Relaxed structures: P63/m PrBr3(10-10) on R-3m RbTmS2(10-14)

2 cells of PrBr3(10-10) on 2 of RbTmS2(10-14), with [1-210] along [1-210]; the film is strained by +0.4% and +0.0% in the plane and −0.1% along its normal. The learned potential PET-MAD placed the film on the substrate, for up to three pairs of terminations. DFT then relaxed up to 6 Å on each side of the interface, with the rest of the substrate held and the rest of the film rigid, and the same atoms of each slab alone.

The interface (36 Br, 12 Pr, 14 Rb, 28 S and 14 Tm atoms), relaxed in r2SCAN+rVV10:
104
Lattice="7.9634 0 0 0 8.8867 0 0 0 53.76" pbc="T T F"
S 1.992 0.661 6.738
S 5.974 0.661 6.738
Rb 0.005 6.9 6.681
Rb 3.987 6.9 6.681
Tm 0 2.396 7.185
Tm 3.982 2.396 7.185
S 1.991 4.309 7.173
S 5.972 4.309 7.173
S 0 2.485 9.834
S 3.982 2.485 9.834
Tm 1.99 4.403 9.939
Tm 5.972 4.403 9.939
Rb 1.993 8.766 9.932
Rb 5.974 8.766 9.932
S -0.001 6.242 10.149
S 3.981 6.242 10.149
S 1.991 4.356 12.725
S 5.973 4.356 12.725
Rb 0 1.751 12.957
Rb 3.982 1.751 12.957
Tm 0 6.194 12.957
Tm 3.982 6.194 12.957
S 1.991 8.032 13.189
S 5.973 8.032 13.189
S 0 6.14 15.676
S 3.982 6.14 15.676
Rb 1.991 3.535 15.908
Rb 5.973 3.535 15.908
Tm 1.991 7.978 15.908
Tm 5.973 7.978 15.908
S 0 0.929 16.14
S 3.982 0.929 16.14
S 1.991 7.924 18.627
S 5.973 7.924 18.627
Tm 0 0.875 18.859
Tm 3.982 0.875 18.859
Rb 0 5.319 18.859
Rb 3.982 5.319 18.859
S 1.991 2.713 19.09
S 5.973 2.713 19.09
S 7.952 0.848 21.547
S 3.98 0.839 21.597
Tm 1.992 2.652 21.828
Tm 5.956 2.654 21.808
Rb 5.941 7.14 21.853
Rb 2.019 7.174 21.919
S 0.012 4.529 22.048
S 3.949 4.543 22.053
S 2.006 2.616 24.518
S 5.92 2.598 24.509
Rb 0.07 8.86 24.556
Tm 3.994 4.446 24.675
Tm 7.901 4.417 24.704
S 5.942 6.188 24.992
Rb 4.115 0.046 25.579
S 1.93 6.072 25.72
Br 7.689 3.688 27.47
Br 7.732 8.636 27.592
Br 3.141 3.805 28.64
Pr 1.09 6.13 28.558
Br 3.125 8.507 28.765
Pr 0.979 1.733 29.421
Br 5.887 6.181 29.362
Br 5.843 1.744 29.565
Br 0.225 4.106 31.019
Br 0.224 8.29 31.1
Pr 5.06 4.004 31.382
Br 2.988 6.171 31.444
Pr 5.08 8.368 31.4
Br 2.952 1.756 31.699
Br 6.309 1.74 33.096
Br 6.309 6.184 33.096
Br 3.769 3.976 34.277
Br 3.769 8.42 34.277
Br 7.153 3.962 35.733
Br 7.153 8.406 35.733
Pr 5.042 1.745 35.974
Pr 5.042 6.188 35.974
Br 1.903 1.748 36.326
Br 1.903 6.192 36.326
Br 4.193 3.966 37.91
Br 4.193 8.41 37.91
Pr 1.054 3.969 38.263
Pr 1.054 8.412 38.263
Br 6.906 1.755 38.504
Br 6.906 6.199 38.504
Br 2.327 1.74 39.959
Br 2.327 6.184 39.959
Br 7.751 3.976 41.141
Br 7.751 8.42 41.141
Br 3.135 3.968 42.633
Br 3.135 8.411 42.633
Pr 1.033 1.75 42.872
Pr 1.033 6.193 42.872
Br 5.871 1.75 43.169
Br 5.871 6.193 43.169
Br 0.177 3.972 44.831
Br 0.177 8.415 44.831
Pr 5.061 3.973 45.146
Pr 5.061 8.417 45.146
Br 2.888 1.748 45.461
Br 2.888 6.192 45.461
Br 6.007 1.749 46.95
Br 6.007 6.192 46.95

The strained slab of P63/m PrBr3(10-10) alone (36 Br and 12 Pr atoms), relaxed in r2SCAN+rVV10:
48
Lattice="7.9634 0 0 0 8.8867 0 0 0 33.6" pbc="T T F"
Br 0.115 4.007 7.035
Br 0.115 8.45 7.035
Br 3.208 4.008 8.503
Br 3.208 8.451 8.503
Pr 1.042 1.786 8.844
Pr 1.042 6.229 8.844
Br 5.937 1.786 9.109
Br 5.937 6.229 9.109
Br 0.231 4.007 10.792
Br 0.231 8.45 10.792
Pr 5.068 4.008 11.055
Pr 5.069 8.452 11.054
Br 2.97 1.788 11.293
Br 2.97 6.231 11.292
Br 6.303 1.784 12.778
Br 6.303 6.227 12.778
Br 3.763 4.02 13.96
Br 3.763 8.463 13.96
Br 7.148 4.006 15.415
Br 7.148 8.449 15.415
Pr 5.036 1.788 15.656
Pr 5.036 6.232 15.656
Br 1.898 1.792 16.009
Br 1.898 6.235 16.009
Br 4.188 4.01 17.593
Br 4.188 8.453 17.593
Pr 1.048 4.012 17.946
Pr 1.048 8.456 17.946
Br 6.9 1.799 18.186
Br 6.9 6.242 18.186
Br 2.321 1.784 19.642
Br 2.321 6.227 19.642
Br 7.745 4.02 20.824
Br 7.745 8.463 20.824
Br 3.13 4.011 22.316
Br 3.13 8.454 22.316
Pr 1.027 1.793 22.554
Pr 1.027 6.236 22.554
Br 5.865 1.793 22.852
Br 5.865 6.236 22.852
Br 0.172 4.015 24.514
Br 0.172 8.459 24.514
Pr 5.055 4.017 24.829
Pr 5.055 8.46 24.829
Br 2.883 1.791 25.144
Br 2.883 6.235 25.144
Br 6.001 1.792 26.633
Br 6.001 6.236 26.633
